Relaxed crystal structures

Ba2V2Se5 (I4/mmm), relaxed in r2SCAN:
{"group": "I4/mmm", "cell": {"a": 4.787, "c": 26.735}, "sites": [["Ba", "4e", 0, 0, 0.1117], ["V", "4e", 0, 0, 0.2823], ["Se", "2a", 0, 0, 0], ["Se", "4d", 0, 0.5, 0.25], ["Se", "4e", 0, 0, 0.3719]]}

Ba2V2Se5 (Cmcm), relaxed in r2SCAN:
{"group": "Cmcm", "cell": {"a": 14.531, "b": 11.923, "c": 6.014}, "sites": [["Ba", "8g", 0.1625, 0.3133, 0.25], ["V", "8e", 0.1284, 0, 0], ["Se", "4c", 0, 0.0982, 0.25], ["Se", "8g", 0.2595, 0.0757, 0.25], ["Se", "8g", 0.1178, 0.829, 0.25]]}

Ba2V2Se5 (P-1), relaxed in r2SCAN:
{"group": "P-1", "cell": {"a": 6.481, "b": 6.885, "c": 44.327, "alpha": 87.73, "beta": 88.65, "gamma": 90.22}, "sites": [["V", "2i", 0.2861, 0.1286, -0.0012], ["V", "2i", 0.2858, 0.6291, -0.0014], ["Se", "2i", 0.0738, 0.8699, 0.0307], ["Se", "2i", 0.0743, 0.3697, 0.0308], ["Se", "2i", 0.5665, 0.1139, 0.0367], ["Se", "2i", 0.5667, 0.615, 0.0367], ["V", "2i", 0.2254, 0.1117, 0.067], ["V", "2i", 0.2285, 0.6125, 0.0673], ["Se", "2i", 0.886, 0.1029, 0.1006], ["Se", "2i", 0.8888, 0.6034, 0.0986], ["Se", "2i", 0.3797, 0.3533, 0.1035], ["Se", "2i", 0.3796, 0.852, 0.1036], ["V", "2i", 0.1681, 0.094, 0.1374], ["V", "2i", 0.1738, 0.5932, 0.136], ["V", "2i", 0.7373, 0.3576, 0.1357], ["V", "2i", 0.7377, 0.8309, 0.1357], ["Se", "2i", 0.0251, 0.8324, 0.1718], ["Se", "2i", 0.0247, 0.3366, 0.1719], ["Se", "2i", 0.5331, 0.0867, 0.1631], ["Se", "2i", 0.5222, 0.5861, 0.165], ["Ba", "2i", 0.2895, 0.0675, 0.2363], ["Ba", "2i", 0.7919, 0.5676, 0.2364], ["Se", "2i", 0.7879, 0.0665, 0.2404], ["Se", "2i", 0.2928, 0.5662, 0.2406], ["Se", "2i", 0.2796, 0.0481, 0.3121], ["Se", "2i", 0.7807, 0.5482, 0.3121], ["Ba", "2i", 0.7795, 0.048, 0.3128], ["Ba", "2i", 0.2804, 0.5479, 0.313], ["Ba", "2i", 0.268, 0.0289, 0.3873], ["Ba", "2i", 0.7683, 0.5289, 0.3873], ["Se", "2i", 0.7679, 0.0288, 0.3878], ["Se", "2i", 0.2682, 0.5287, 0.3879], ["Se", "2i", 0.256, 0.0096, 0.4624], ["Se", "2i", 0.7561, 0.5096, 0.4624], ["Ba", "2i", 0.756, 0.0096, 0.4626], ["Ba", "2i", 0.2561, 0.5096, 0.4626]]}

Ba2V2Se5 (P-1), relaxed in r2SCAN:
{"group": "P-1", "cell": {"a": 9.608, "b": 9.683, "c": 25.315, "alpha": 99.52, "beta": 86.64, "gamma": 120.19}, "sites": [["V", "2i", 0.4307, 0.1511, 0.0002], ["Se", "2i", 0.6751, 0.3675, 0.0611], ["Se", "2i", 0.2472, 0.2119, 0.0635], ["Se", "2i", 0.8133, 0.061, 0.0616], ["Se", "2i", 0.3834, 0.9348, 0.0601], ["Se", "2i", 0.9552, 0.7824, 0.054], ["Se", "2i", 0.5309, 0.6589, 0.0636], ["Se", "2i", 0.0781, 0.4996, 0.0585], ["V", "2i", 0.0072, 0.0199, 0.1187], ["V", "2i", 0.4607, 0.2118, 0.1223], ["V", "2i", 0.8525, 0.3182, 0.1188], ["V", "2i", 0.2645, 0.4762, 0.1081], ["V", "2i", 0.7477, 0.6485, 0.1187], ["V", "2i", 0.1279, 0.7663, 0.1185], ["V", "2i", 0.5836, 0.9291, 0.1223], ["Se", "2i", 0.3279, 0.7351, 0.1697], ["Se", "2i", 0.7743, 0.8983, 0.1819], ["Se", "2i", 0.2196, 1.0393, 0.1803], ["Se", "2i", 0.6366, 0.1839, 0.1881], ["Se", "2i", 0.0676, 0.2983, 0.1683], ["Se", "2i", 0.4908, 0.4842, 0.1682], ["Se", "2i", 0.9102, 0.5927, 0.1804], ["Ba", "2i", -0.0191, -0.1102, 0.2727], ["Ba", "2i", 0.516, 0.9071, 0.2749], ["Ba", "2i", -0.0338, 0.4154, 0.274], ["Ba", "2i", 0.4625, 0.3608, 0.2729], ["Se", "2i", 0.655, 0.2644, 0.3529], ["Se", "2i", 0.1441, 0.2624, 0.3477], ["Se", "2i", 0.6535, 0.751, 0.3488], ["Se", "2i", 0.1656, 0.7716, 0.3487], ["Ba", "2i", 0.327, 0.63, 0.4236], ["Ba", "2i", 0.8283, 0.6323, 0.4255], ["Ba", "2i", 0.3265, 0.1321, 0.4252], ["Ba", "2i", 0.8273, 0.1305, 0.4253], ["Se", "1b", 0, 0, 0.5], ["Se", "1f", 0.5, 0, 0.5], ["Se", "1g", 0, 0.5, 0.5], ["Se", "1h", 0.5, 0.5, 0.5]]}

Ba2V2Se5 (P-1), relaxed in r2SCAN:
{"group": "P-1", "cell": {"a": 6.394, "b": 6.487, "c": 48.148, "alpha": 86.44, "beta": 86.36, "gamma": 89.69}, "sites": [["Ba", "2i", 0.1312, 0.3831, 0.2495], ["Ba", "2i", 0.1681, 0.92, 0.1732], ["Ba", "2i", 0.2, 0.4515, 0.1055], ["Ba", "2i", 0.2336, 0.9841, 0.0346], ["Ba", "2i", 0.2667, 0.5161, 0.9647], ["Ba", "2i", 0.2997, 0.0481, 0.895], ["Ba", "2i", 0.3334, 0.5803, 0.8243], ["Ba", "2i", 0.3666, 0.1123, 0.7544], ["V", "2i", 0.027, 0.2815, 0.4459], ["V", "2i", 0.0782, 0.8482, 0.3392], ["V", "2i", 0.3924, 0.6404, 0.6954], ["V", "2i", 0.4329, 0.1707, 0.6674], ["V", "2i", 0.4331, 0.6786, 0.626], ["V", "2i", 0.459, 0.1899, 0.5866], ["V", "2i", 0.4697, 0.7259, 0.557], ["V", "2i", 0.4905, 0.2415, 0.5201], ["Se", "2i", 0.1375, 0.8898, 0.238], ["Se", "2i", 0.1567, 0.9661, 0.6978], ["Se", "2i", 0.166, 0.4183, 0.1769], ["Se", "2i", 0.1753, 0.4792, 0.6637], ["Se", "2i", 0.2012, 0.9524, 0.1034], ["Se", "2i", 0.2156, 0.5269, 0.5906], ["Se", "2i", 0.221, 0.0192, 0.6269], ["Se", "2i", 0.2257, 0.0437, 0.5535], ["Se", "2i", 0.2334, 0.4839, 0.035], ["Se", "2i", 0.2595, 0.5795, 0.5189], ["Se", "2i", 0.2667, 0.0161, 0.9648], ["Se", "2i", 0.2799, 0.0989, 0.4808], ["Se", "2i", 0.2849, 0.5997, 0.4459], ["Se", "2i", 0.3004, 0.5486, 0.8937], ["Se", "2i", 0.3026, 0.1333, 0.4083], ["Se", "2i", 0.3326, 0.0798, 0.8252], ["Se", "2i", 0.3379, 0.6805, 0.3014], ["Se", "2i", 0.3411, 0.6629, 0.3734], ["Se", "2i", 0.3499, 0.1625, 0.3354], ["Se", "2i", 0.3697, 0.6132, 0.7487]]}

Ba2V2Se5 (Pnma), relaxed in r2SCAN:
{"group": "Pnma", "cell": {"a": 7.003, "b": 19.798, "c": 7.481}, "sites": [["Ba", "8d", 0.5001, 0.1055, 0.0233], ["V", "4a", 0, 0, 0], ["V", "4c", 0.9499, 0.25, 0.9184], ["Se", "8d", 0.2487, 0.99, 0.2508], ["Se", "8d", 0.0115, 0.1423, 0.0498], ["Se", "4c", 0.6099, 0.25, 0.8643]]}

BaV2Se4 (I422), relaxed in r2SCAN:
{"group": "I422", "cell": {"a": 8.147, "c": 6.247}, "sites": [["Ba", "2a", 0, 0, 0], ["V", "4c", 0, 0.5, 0], ["Se", "8j", 0.1609, 0.6609, 0.25]]}

Ba2V2Se5 (P-1), relaxed in r2SCAN:
{"group": "P-1", "cell": {"a": 6.556, "b": 6.912, "c": 44.448, "alpha": 87.89, "beta": 88.61, "gamma": 90.47}, "sites": [["V", "2i", 0.2623, 0.1523, -0.003], ["V", "2i", 0.2865, 0.6081, -0.0007], ["Se", "2i", 0.0876, 0.8673, 0.0292], ["Se", "2i", 0.0693, 0.3714, 0.0313], ["Se", "2i", 0.5594, 0.1139, 0.0332], ["Se", "2i", 0.5637, 0.6115, 0.0369], ["V", "2i", 0.2279, 0.1065, 0.0652], ["Se", "2i", 0.9027, 0.1019, 0.1002], ["Se", "2i", 0.8797, 0.6064, 0.0995], ["Se", "2i", 0.3922, 0.3504, 0.1006], ["Se", "2i", 0.3724, 0.8488, 0.1023], ["V", "2i", 0.2184, 0.1049, 0.1338], ["V", "2i", 0.1756, 0.5702, 0.1321], ["V", "2i", 0.7293, 0.3467, 0.1328], ["V", "2i", 0.7061, 0.8533, 0.1325], ["Se", "2i", 0.0356, 0.8359, 0.169], ["Se", "2i", 0.0363, 0.3198, 0.1708], ["Se", "2i", 0.5406, 0.0939, 0.1658], ["Se", "2i", 0.5076, 0.5896, 0.1639], ["V", "2i", 0.8264, 0.5782, 0.1867], ["Ba", "2i", 0.7936, 0.0625, 0.2355], ["Ba", "2i", 0.2929, 0.5638, 0.2373], ["Se", "2i", 0.7903, 0.5606, 0.241], ["Se", "2i", 0.2908, 0.0607, 0.2428], ["Se", "2i", 0.7809, 0.0443, 0.3126], ["Se", "2i", 0.2818, 0.5447, 0.3125], ["Ba", "2i", 0.7811, 0.5438, 0.3151], ["Ba", "2i", 0.281, 0.0444, 0.3135], ["Ba", "2i", 0.7686, 0.0266, 0.3877], ["Ba", "2i", 0.2688, 0.5266, 0.388], ["Se", "2i", 0.7688, 0.5265, 0.3882], ["Se", "2i", 0.2684, 0.0264, 0.3888], ["Se", "2i", 0.7562, 0.0089, 0.4625], ["Se", "2i", 0.2563, 0.5089, 0.4626], ["Ba", "2i", 0.7562, 0.5088, 0.4628], ["Ba", "2i", 0.2562, 0.0088, 0.4628]]}

Ba2V2Se5 (P-1), relaxed in r2SCAN:
{"group": "P-1", "cell": {"a": 6.076, "b": 7.656, "c": 12.089, "alpha": 108.34, "beta": 87.93, "gamma": 88.93}, "sites": [["V", "2i", 0.2504, 0.1507, -0.0027], ["V", "2i", 0.2512, 0.6509, -0.0024], ["Se", "2i", 0.0819, 0.9592, 0.1273], ["Se", "2i", 0.0796, 0.4548, 0.1275], ["Se", "2i", 0.5864, 0.1709, 0.1234], ["Se", "2i", 0.5663, 0.6672, 0.1257], ["Ba", "2i", 0.259, 0.3282, 0.3426], ["Ba", "2i", 0.8712, 0.8292, 0.3274], ["Se", "2i", 0.2142, 0.7454, 0.5148]]}

Ba2V2Se5 (C2/m), relaxed in r2SCAN:
{"group": "C2/m", "cell": {"a": 13.682, "b": 5.211, "c": 7.679, "beta": 107.43}, "sites": [["Ba", "4i", 0.3981, 0, 0.2001], ["V", "4i", 0.1547, 0, 0.3861], ["Se", "4i", 0.1459, 0, 0.0703], ["Se", "4i", 0.3298, 0, 0.5856], ["Se", "2c", 0, 0, 0.5]]}

Ba2V2Se5 (Pbam), relaxed in r2SCAN:
{"group": "Pbam", "cell": {"a": 12.432, "b": 23.164, "c": 7.065}, "sites": [["Ba", "4g", 0.1166, 0.4025, 0], ["Ba", "4g", 0.2424, 0.6886, 0], ["Ba", "4h", 0.101, 0.8282, 0.5], ["Ba", "4h", 0.1939, 0.5484, 0.5], ["V", "4e", 0, 0, 0.1944], ["V", "4g", 0.0553, 0.9068, 0], ["V", "4g", 0.1683, 0.0285, 0], ["V", "4h", 0.0155, 0.3228, 0.5], ["Se", "4g", 0.1366, 0.5572, 0], ["Se", "4g", 0.1405, 0.8127, 0], ["Se", "4h", 0.0624, 0.4185, 0.5], ["Se", "4h", 0.1717, 0.689, 0.5], ["Se", "8i", 0.0792, 0.2768, 0.2463], ["Se", "8i", 0.0918, 0.0971, 0.2489], ["Se", "8i", 0.1756, 0.9501, 0.253]]}
